Relaxed structures: amorphous Tm0.7Si0.3O1.65 on GaN

The learned potential PET-MAD made the insulator by melting and quenching. DFT then relaxed each cell, the stacks only partly.

A periodic stack with two interfaces, and hydrogen caps where the channel is cut (Ga120H18N120O75Si12Tm28), relaxed in r2SCAN:
373
Lattice="9.5674 5.5237 0 -9.5674 5.5237 0 0 0 44.8882" pbc="T T T"
Ga 3.213 5.535 0.011
Ga -3.192 5.554 0.014
Ga 6.426 5.473 0.102
Ga -4.751 8.278 0.107
Ga -1.549 8.287 0.1
Ga 0.038 5.515 0.318
N -3.126 1.812 0.62
N 0.057 1.918 0.615
N -4.753 4.568 0.622
N -1.583 4.603 0.612
N -6.322 7.327 0.647
N 3.241 7.385 0.621
N -7.968 4.631 0.65
N 1.634 4.6 0.665
N 4.797 4.601 0.676
N -3.156 7.371 0.713
N 0.053 7.367 0.65
N -1.514 10.144 0.673
Ga -3.184 1.843 2.576
Ga 0.007 1.852 2.554
Ga -7.974 4.615 2.575
Ga -4.791 4.594 2.565
Ga -1.611 4.59 2.606
Ga 1.616 4.588 2.623
Ga 4.784 4.604 2.615
Ga 7.992 4.615 2.604
Ga -6.375 7.352 2.586
Ga -3.19 7.363 2.627
Ga 0.012 7.384 2.63
Ga 3.201 7.375 2.565
N 0 0 3.237
N -4.784 2.762 3.237
N -1.595 2.762 3.237
N 1.595 2.762 3.237
N 4.784 2.762 3.237
N -6.378 5.524 3.237
N -3.189 5.524 3.237
N 0 5.524 3.237
N 3.189 5.524 3.237
N 6.378 5.524 3.237
N -1.595 8.286 3.237
N 1.595 8.286 3.237
Ga 0 0 5.194
Ga -4.784 2.762 5.194
Ga -1.595 2.762 5.194
Ga 1.595 2.762 5.194
Ga 4.784 2.762 5.194
Ga -6.378 5.524 5.194
Ga -3.189 5.524 5.194
Ga 0 5.524 5.194
Ga 3.189 5.524 5.194
Ga 6.378 5.524 5.194
Ga -1.595 8.286 5.194
Ga 1.595 8.286 5.194
N -3.189 1.841 5.835
N 0 1.841 5.835
N 3.189 1.841 5.835
N -7.973 4.603 5.835
N -4.784 4.603 5.835
N -1.595 4.603 5.835
N 1.595 4.603 5.835
N 4.784 4.603 5.835
N 7.973 4.603 5.835
N -3.189 7.365 5.835
N 0 7.365 5.835
N 3.189 7.365 5.835
Ga -3.189 1.841 7.792
Ga 0 1.841 7.792
Ga 3.189 1.841 7.792
Ga -7.973 4.603 7.792
Ga -4.784 4.603 7.792
Ga -1.595 4.603 7.792
Ga 1.595 4.603 7.792
Ga 4.784 4.603 7.792
Ga 7.973 4.603 7.792
Ga -3.189 7.365 7.792
Ga 0 7.365 7.792
Ga 3.189 7.365 7.792
N 0 0 8.432
N -4.784 2.762 8.432
N -1.595 2.762 8.432
N 1.595 2.762 8.432
N 4.784 2.762 8.432
N -6.378 5.524 8.432
N -3.189 5.524 8.432
N 0 5.524 8.432
N 3.189 5.524 8.432
N 6.378 5.524 8.432
N -1.595 8.286 8.432
N 1.595 8.286 8.432
Ga 0 0 10.389
Ga -4.784 2.762 10.389
Ga -1.595 2.762 10.389
Ga 1.595 2.762 10.389
Ga 4.784 2.762 10.389
Ga -6.378 5.524 10.389
Ga -3.189 5.524 10.389
Ga 0 5.524 10.389
Ga 3.189 5.524 10.389
Ga 6.378 5.524 10.389
Ga -1.595 8.286 10.389
Ga 1.595 8.286 10.389
N -3.189 1.841 11.029
N 0 1.841 11.029
N 3.189 1.841 11.029
N -7.973 4.603 11.029
N -4.784 4.603 11.029
N -1.595 4.603 11.029
N 1.595 4.603 11.029
N 4.784 4.603 11.029
N 7.973 4.603 11.029
N -3.189 7.365 11.029
N 0 7.365 11.029
N 3.189 7.365 11.029
H -3.189 1.841 12.049
H 0 1.841 12.049
H 3.189 1.841 12.049
H -7.973 4.603 12.049
H -1.595 4.603 12.049
H 4.784 4.603 12.049
H -3.189 7.365 12.049
H 0 7.365 12.049
H 3.189 7.365 12.049
H -3.189 1.841 16.009
H 0 1.841 16.009
H 3.189 1.841 16.009
H -7.973 4.603 16.009
H -1.595 4.603 16.009
H 4.784 4.603 16.009
H -3.189 7.365 16.009
H 0 7.365 16.009
H 3.189 7.365 16.009
N -3.189 1.841 17.029
N 0 1.841 17.029
N 3.189 1.841 17.029
N -7.973 4.603 17.029
N -4.784 4.603 17.029
N -1.595 4.603 17.029
N 1.595 4.603 17.029
N 4.784 4.603 17.029
N 7.973 4.603 17.029
N -3.189 7.365 17.029
N 0 7.365 17.029
N 3.189 7.365 17.029
Ga 0 0 17.669
Ga -4.784 2.762 17.669
Ga -1.595 2.762 17.669
Ga 1.595 2.762 17.669
Ga 4.784 2.762 17.669
Ga -6.378 5.524 17.669
Ga -3.189 5.524 17.669
Ga 0 5.524 17.669
Ga 3.189 5.524 17.669
Ga 6.378 5.524 17.669
Ga -1.595 8.286 17.669
Ga 1.595 8.286 17.669
N 0 0 19.626
N -4.784 2.762 19.626
N -1.595 2.762 19.626
N 1.595 2.762 19.626
N 4.784 2.762 19.626
N -6.378 5.524 19.626
N -3.189 5.524 19.626
N 0 5.524 19.626
N 3.189 5.524 19.626
N 6.378 5.524 19.626
N -1.595 8.286 19.626
N 1.595 8.286 19.626
Ga -3.189 1.841 20.266
Ga 0 1.841 20.266
Ga 3.189 1.841 20.266
Ga -7.973 4.603 20.266
Ga -4.784 4.603 20.266
Ga -1.595 4.603 20.266
Ga 1.595 4.603 20.266
Ga 4.784 4.603 20.266
Ga 7.973 4.603 20.266
Ga -3.189 7.365 20.266
Ga 0 7.365 20.266
Ga 3.189 7.365 20.266
N -3.189 1.841 22.223
N 0 1.841 22.223
N 3.189 1.841 22.223
N -7.973 4.603 22.223
N -4.784 4.603 22.223
N -1.595 4.603 22.223
N 1.595 4.603 22.223
N 4.784 4.603 22.223
N 7.973 4.603 22.223
N -3.189 7.365 22.223
N 0 7.365 22.223
N 3.189 7.365 22.223
Ga 0 0 22.863
Ga -4.784 2.762 22.863
Ga -1.595 2.762 22.863
Ga 1.595 2.762 22.863
Ga 4.784 2.762 22.863
Ga -6.378 5.524 22.863
Ga -3.189 5.524 22.863
Ga 0 5.524 22.863
Ga 3.189 5.524 22.863
Ga 6.378 5.524 22.863
Ga -1.595 8.286 22.863
Ga 1.595 8.286 22.863
N 0 0 24.82
N -4.784 2.762 24.82
N -1.595 2.762 24.82
N 1.595 2.762 24.82
N 4.784 2.762 24.82
N -6.378 5.524 24.82
N -3.189 5.524 24.82
N 0 5.524 24.82
N 3.189 5.524 24.82
N 6.378 5.524 24.82
N -1.595 8.286 24.82
N 1.595 8.286 24.82
Ga -4.796 4.599 25.442
Ga -1.592 4.594 25.433
Ga 1.595 4.622 25.445
Ga -3.206 7.375 25.445
Ga -0.014 7.357 25.416
Ga 3.182 7.36 25.441
Ga -0.011 1.831 25.512
Ga 3.19 1.854 25.481
Ga -7.978 4.608 25.452
Ga 4.798 4.593 25.516
Ga 7.967 4.612 25.472
Ga 6.372 7.357 25.515
N -0.093 7.332 27.325
N 3.128 1.883 27.422
N -4.838 4.601 27.385
N -1.623 4.572 27.36
N 7.939 4.608 27.395
N 1.575 4.696 27.38
N -3.275 7.365 27.376
N 3.132 7.354 27.376
N 1.571 10.114 27.383
N -0.058 1.813 27.53
N 4.8 4.576 27.494
N 6.316 7.362 27.515
Ga -3.234 5.524 27.892
Ga 1.497 8.248 27.912
Ga 1.531 2.859 28.02
Ga -0.066 5.531 28.002
Ga 3.219 5.53 28.025
Ga -6.422 5.552 28.01
Ga -1.683 8.268 27.951
Ga 4.688 8.307 28.035
Ga -1.659 2.778 28.111
Ga -0.029 10.96 28.127
Ga 6.402 5.491 28.236
Ga -4.829 8.248 28.197
O -3.069 5.46 29.714
O 1.083 8.149 29.721
O 1.562 3.373 29.757
O -6.472 5.641 29.833
O -1.641 8.232 29.771
O 4.131 8.341 29.831
O -0.341 5.369 29.885
O 3.537 5.701 29.927
O 0.032 10.415 29.913
O -1.835 3.146 30.015
O -4.884 8.062 30.041
O 6.612 5.502 30.052
Si -1.766 4.764 30.448
Si -0.307 8.864 30.383
Si 3.937 7.064 30.826
Tm 2.563 1.949 30.884
Tm 2.407 9.499 30.964
Tm 1.611 5.152 31.136
Tm 5.095 4.323 31.513
Tm -4.01 6.353 31.533
Tm -2.31 1.521 31.551
O 2.569 7.292 31.657
O 5.168 6.739 31.767
O 0.851 1.363 31.863
O -2.099 5.213 31.949
O -0.136 8.679 31.964
O 3.05 3.768 32.064
O -5.133 4.388 32.197
O -3.435 8.205 32.355
O -6.041 6.543 32.796
O -1.037 2.836 32.933
O 0.841 5.529 32.987
O 2.013 9.732 33.045
O 8.349 5.826 33.051
Si -0.07 1.521 33.181
Si -6.136 4.953 33.347
Tm -1.884 9.151 33.496
Tm 1.254 7.598 33.558
O 5.381 4.943 33.709
Tm -0.979 4.983 33.946
Tm 2.905 2.749 34.029
O -1.042 7.209 34.161
O 0.926 1.769 34.449
O 3.191 6.497 34.376
Si 4.732 6.056 34.727
O -2.873 4.353 34.87
O -5.984 4.806 34.934
O 5.684 7.38 34.939
O -5.233 7.552 35.405
O -1.771 9.383 35.547
Si -2.952 2.953 35.736
O 2.151 3.749 35.739
O 1.215 8.023 35.77
O -1.553 2.149 35.994
O -0.085 5.402 36.051
Tm -4.297 5.684 36.061
Tm 2.024 5.873 36.156
O 4.553 5.414 36.259
Tm -1.019 7.46 36.333
Tm 0.529 2.471 36.619
Tm -7.496 4.424 36.566
O 0.492 0.288 36.836
Tm 8.001 5.431 36.848
Tm 3.877 3.322 36.995
O -3.593 3.567 37.11
O -2.955 6.853 37.234
O -5.77 5.24 37.604
O 2.305 2.237 38.117
O 2.561 5.234 38.124
O -1.321 9.183 38.226
O 6.926 6.594 38.42
O 3.749 7.881 38.356
O 5.296 3.867 38.455
Tm 4.753 5.901 38.539
O 1.316 8.785 38.49
O -0.604 3.05 38.591
Tm -4.551 4.147 38.904
O -0.586 6.966 39.062
Tm -3.105 7.782 39.133
Si -0.202 8.557 39.217
Si -1.765 2.151 39.289
Tm 0.716 5.16 39.399
Si 2.53 8.12 39.377
Si 2.488 2.134 39.705
O -2.968 3.002 40.133
O 1.996 6.861 40.241
O -3.631 5.701 40.289
O -5.537 7.681 40.273
O 1.971 3.561 40.392
O 3.164 9.169 40.484
O 1.689 1.008 40.553
O -1.185 1.356 40.596
O -0.064 9.168 40.66
O 4.698 5.998 40.803
O -3.235 8.971 41.017
O -0.273 4.549 41.213
Tm 3.736 4.102 41.609
Tm -2.263 4.535 41.589
Tm 0.383 2.458 41.792
Tm 6.535 6.794 41.78
Tm 1.356 10.236 41.789
Tm -4.904 6.407 41.912
Tm 3.233 7.377 42.032
Si -2.969 9.03 42.562
O -1.646 2.79 42.949
O 0.164 0.43 43.038
O 2.082 2.934 43.042
O -6.364 5.413 43.009
O 5.081 7.989 42.975
O 6.49 5.071 43.129
O 3.173 5.54 43.089
O -3.268 5.647 43.094
O -4.477 8.365 43.097
O 1.719 8.443 43.073
O -1.716 8.28 43.182
Ga 0.048 0.077 44.817
Ga -4.699 2.744 44.797
Ga -1.557 2.75 44.798
Ga 1.707 2.76 44.806
Ga -6.364 5.479 44.831
Ga 1.642 8.331 44.871
